Relaxed point defects in Os3As5Ga2 (I-43m)

Each is one defect in a periodic cell, named by the atoms that it adds and removes. Nearby atoms may have rearranged, and its site needn't be the most stable one. Unless it was free, the lattice is the bulk crystal's, which may come from another functional.

One Ga vacancy (As40Ga15Os24), relaxed in r2SCAN:
79
Lattice="8.71 8.71 0 0 -8.71 8.71 8.71 0 -8.71" pbc="T T T"
Os 13.049 4.341 -7.312
Ga 15.884 7.176 -7.189
Os 8.654 -0.055 -5.691
As 14.439 5.731 -5.7
As 11.944 3.235 -5.476
As 8.71 -2.181 -4.354
As 6.528 0.002 -4.354
As 10.861 0.02 -4.413
Os 13.049 1.399 -4.371
As 8.729 2.152 -4.414
Os 10.107 4.341 -4.371
Os 16.067 4.355 -4.356
Os 13.064 7.358 -4.356
Os 8.709 0.001 -2.99
As 14.439 3.011 -2.981
As 11.72 5.73 -2.981
Ga 5.893 -2.816 -2.817
Ga 11.504 2.796 -2.731
As 8.711 -4.353 -2.182
As 4.356 0.002 -2.182
As 13.056 0.003 -2.186
As 8.711 4.348 -2.186
Ga 7.16 1.545 -1.55
Ga 10.253 -1.55 -1.549
Ga 15.885 1.522 -1.536
Ga 10.231 7.176 -1.535
As 7.353 -1.356 -1.357
Os 13.064 4.355 -1.353
As 10.042 1.333 -1.336
Os 8.654 -5.69 -0.056
Os 3.018 -0.055 -0.056
As 6.528 -4.353 0
As 10.861 -4.412 0.018
Os 8.709 -2.989 0
As 4.356 -2.181 0.001
As 13.057 -2.185 0.001
Os 5.719 0.001 0
Os 11.71 0.002 0
Os 14.421 -0.003 -0.005
As 4.296 2.153 0.018
As 13.075 2.175 0.01
Os 8.71 3.001 0
As 6.524 4.348 0.002
As 10.884 4.366 0.01
Os 8.705 5.712 -0.005
As 7.45 -7.374 1.334
As 1.334 -1.259 1.334
As 10.041 -1.334 1.332
As 7.374 1.333 1.331
Os 4.352 -4.356 1.359
Ga 7.16 -1.549 1.544
Ga 10.266 1.557 1.556
As 8.728 -4.412 2.152
As 4.297 0.019 2.152
As 13.075 0.011 2.174
As 8.72 4.366 2.174
Ga 5.926 -5.932 2.776
Ga 2.776 -2.783 2.776
Ga 11.504 -2.731 2.794
Ga 5.978 2.796 2.794
As 3.013 -5.696 3.013
As 5.701 -3.007 3.001
Os 8.71 0.002 3
Os 7.372 -4.363 4.345
As 8.712 -2.185 4.346
Os 4.345 -1.337 4.345
As 6.524 0.003 4.346
Os 4.352 -7.35 4.352
Os 1.359 -4.356 4.352
As 10.883 0.011 4.365
As 8.72 2.175 4.365
As 5.701 -5.708 5.701
As 3.001 -3.007 5.701
Os 8.705 -0.003 5.711
Ga 2.776 -5.933 5.926
Ga 5.88 -2.829 5.88
As 7.346 -1.363 7.346
As 1.335 -7.374 7.449
Os 4.345 -4.363 7.372
